Relaxed structures: I4/mmm In(101) on Fm-3m NiO(100)

7 cells of In(101) on 4 of NiO(100), with [10-1] along [011]; the film is strained by +1.9% and +1.3% in the plane and −2.6% along its normal. The learned potential PET-MAD placed the film on the substrate, for up to three pairs of terminations. DFT then relaxed up to 6 Å on each side of the interface, with the rest of the substrate held and the rest of the film rigid, and the same atoms of each slab alone.

The interface (In35Ni72O72), relaxed in r2SCAN+rVV10:
179
Lattice="-5.8727 0 0 -2.9364 -11.725 0 0 0 44.8" pbc="T T F"
O -7.343 -10.283 7.223
O -4.407 -10.283 7.223
Ni -5.875 -8.818 7.238
Ni -2.939 -8.818 7.238
O -7.344 -7.352 7.223
O -4.407 -7.352 7.223
Ni -5.875 -5.886 7.235
Ni -2.939 -5.886 7.235
O -4.407 -4.421 7.223
O -1.471 -4.421 7.223
Ni -5.875 -2.955 7.238
Ni -2.939 -2.955 7.238
O -4.407 -1.49 7.223
O -1.471 -1.49 7.223
Ni -5.875 -0.024 7.235
Ni -2.939 -0.024 7.235
Ni -7.344 -10.284 9.334
Ni -4.407 -10.284 9.334
Ni -7.344 -7.353 9.334
Ni -4.407 -7.353 9.334
Ni -4.407 -4.421 9.334
Ni -1.471 -4.421 9.334
Ni -4.407 -1.49 9.334
Ni -1.471 -1.49 9.334
O -5.876 -8.818 9.355
O -2.939 -8.818 9.355
O -5.875 -5.887 9.352
O -2.938 -5.887 9.352
O -5.876 -2.956 9.355
O -2.939 -2.956 9.355
O -5.875 -0.025 9.352
O -2.938 -0.025 9.352
Ni -5.874 -8.819 11.437
Ni -2.937 -8.819 11.437
Ni -5.874 -5.888 11.436
Ni -2.938 -5.888 11.436
Ni -5.874 -2.956 11.437
Ni -2.937 -2.956 11.437
Ni -5.874 -0.025 11.436
Ni -2.938 -0.025 11.436
O -7.342 -10.284 11.455
O -4.405 -10.284 11.455
O -7.342 -7.354 11.455
O -4.406 -7.354 11.455
O -4.405 -4.422 11.455
O -1.469 -4.422 11.455
O -4.406 -1.491 11.455
O -1.469 -1.491 11.455
Ni -7.341 -10.285 13.546
Ni -4.404 -10.285 13.546
O -5.873 -8.819 13.546
O -2.936 -8.819 13.546
Ni -7.341 -7.354 13.546
Ni -4.404 -7.354 13.546
O -5.873 -5.888 13.546
O -2.936 -5.888 13.546
Ni -4.404 -4.423 13.546
Ni -1.468 -4.423 13.546
O -5.873 -2.957 13.546
O -2.936 -2.957 13.546
Ni -4.404 -1.491 13.546
Ni -1.468 -1.491 13.546
O -5.873 -0.026 13.546
O -2.936 -0.026 13.546
O -7.341 -10.28 15.621
O -4.404 -10.28 15.621
Ni -5.873 -8.814 15.621
Ni -2.936 -8.814 15.621
O -7.341 -7.349 15.621
O -4.404 -7.349 15.621
Ni -5.873 -5.883 15.621
Ni -2.936 -5.883 15.621
O -4.404 -4.417 15.621
O -1.468 -4.417 15.621
Ni -5.873 -2.952 15.621
Ni -2.936 -2.952 15.621
O -4.404 -1.486 15.621
O -1.468 -1.486 15.621
Ni -5.873 -0.021 15.621
Ni -2.936 -0.021 15.621
Ni -7.341 -10.275 17.695
Ni -4.404 -10.275 17.695
O -5.873 -8.809 17.695
O -2.936 -8.809 17.695
Ni -7.341 -7.343 17.695
Ni -4.404 -7.343 17.695
O -5.873 -5.878 17.695
O -2.936 -5.878 17.695
Ni -4.404 -4.412 17.695
Ni -1.468 -4.412 17.695
O -5.873 -2.947 17.695
O -2.936 -2.947 17.695
Ni -4.404 -1.481 17.695
Ni -1.468 -1.481 17.695
O -5.873 -0.015 17.695
O -2.936 -0.015 17.695
O -7.337 -10.269 19.775
O -4.401 -10.267 19.772
Ni -5.87 -8.803 19.78
Ni -2.931 -8.803 19.78
O -7.337 -7.338 19.778
O -4.401 -7.337 19.773
Ni -5.87 -5.872 19.781
Ni -2.931 -5.872 19.781
O -4.401 -4.408 19.773
O -1.464 -4.407 19.778
Ni -5.87 -2.941 19.779
Ni -2.931 -2.941 19.78
O -4.401 -1.477 19.772
O -1.464 -1.475 19.774
Ni -5.869 -0.009 19.778
Ni -2.932 -0.009 19.778
Ni -7.333 -10.261 21.86
Ni -4.396 -10.259 21.853
O -5.873 -8.796 21.863
O -2.919 -8.796 21.861
Ni -7.333 -7.329 21.867
Ni -4.396 -7.329 21.853
O -5.876 -5.865 21.866
O -2.917 -5.865 21.865
Ni -4.396 -4.399 21.853
Ni -1.46 -4.398 21.867
O -5.873 -2.934 21.861
O -2.92 -2.934 21.861
Ni -4.396 -1.469 21.853
Ni -1.46 -1.466 21.859
O -5.864 -0.002 21.855
O -2.929 -0.003 21.856
O -4.394 -10.264 23.875
O -7.33 -10.245 23.922
O -7.332 -7.32 23.947
O -4.395 -7.327 23.865
O -4.395 -4.386 23.865
O -1.459 -4.392 23.945
O -1.458 -1.467 23.917
O -4.394 -1.449 23.88
Ni -8.798 -11.718 23.959
Ni -5.838 -8.796 23.969
Ni -2.948 -8.793 23.971
Ni -5.833 -5.858 23.973
Ni -2.955 -5.859 23.976
Ni -5.84 -2.92 23.967
Ni -2.946 -2.925 23.969
Ni -2.923 0.001 23.96
In -7.198 -7.467 26.329
In -1.324 -4.207 26.329
In -7.222 -10.758 26.353
In -1.345 -0.9 26.364
In -4.267 -9.221 26.523
In -4.282 -2.417 26.497
In -4.255 -5.821 26.575
In -4.677 -10.96 29.234
In -7.609 -9.258 29.238
In -1.734 -5.921 29.238
In -1.736 -2.575 29.229
In -4.689 -0.85 29.242
In -4.685 -7.583 29.268
In -4.692 -4.205 29.269
In -2.861 -10.893 31.86
In -5.797 -9.219 31.86
In -2.861 -7.543 31.86
In -5.797 -5.869 31.86
In -2.861 -4.194 31.86
In -5.797 -2.518 31.86
In -2.861 -0.844 31.86
In -6.796 -10.901 34.418
In -3.86 -9.226 34.418
In -6.796 -7.551 34.418
In -3.86 -5.876 34.418
In -6.796 -4.201 34.418
In -3.86 -2.526 34.418
In -0.924 -0.851 34.418
In -4.857 -10.89 37.071
In -7.793 -9.215 37.071
In -4.857 -7.54 37.071
In -1.92 -5.865 37.071
In -4.857 -4.19 37.071
In -1.92 -2.515 37.071
In -4.857 -0.84 37.071

The strained slab of I4/mmm In(101) alone (In35), relaxed in r2SCAN+rVV10:
35
Lattice="-5.8727 0 0 -2.9364 -11.725 0 0 0 24" pbc="T T F"
In -6.698 -10.831 6.745
In -3.762 -9.156 6.745
In -6.698 -7.481 6.745
In -3.762 -5.806 6.745
In -6.698 -4.131 6.745
In -3.762 -2.456 6.745
In -0.825 -0.781 6.745
In -4.749 -10.838 9.434
In -7.685 -9.163 9.434
In -4.749 -7.488 9.434
In -1.812 -5.813 9.434
In -4.749 -4.138 9.434
In -1.812 -2.463 9.434
In -4.749 -0.788 9.434
In -2.835 -10.825 11.993
In -5.772 -9.15 11.993
In -2.835 -7.475 11.993
In -5.772 -5.8 11.993
In -2.835 -4.125 11.993
In -5.772 -2.45 11.993
In -2.835 -0.775 11.993
In -6.771 -10.833 14.552
In -3.834 -9.158 14.552
In -6.771 -7.483 14.552
In -3.834 -5.808 14.552
In -6.771 -4.133 14.552
In -3.834 -2.458 14.552
In -0.898 -0.783 14.552
In -4.831 -10.822 17.205
In -7.767 -9.147 17.205
In -4.831 -7.472 17.205
In -1.895 -5.797 17.205
In -4.831 -4.122 17.205
In -1.895 -2.447 17.205
In -4.831 -0.772 17.205
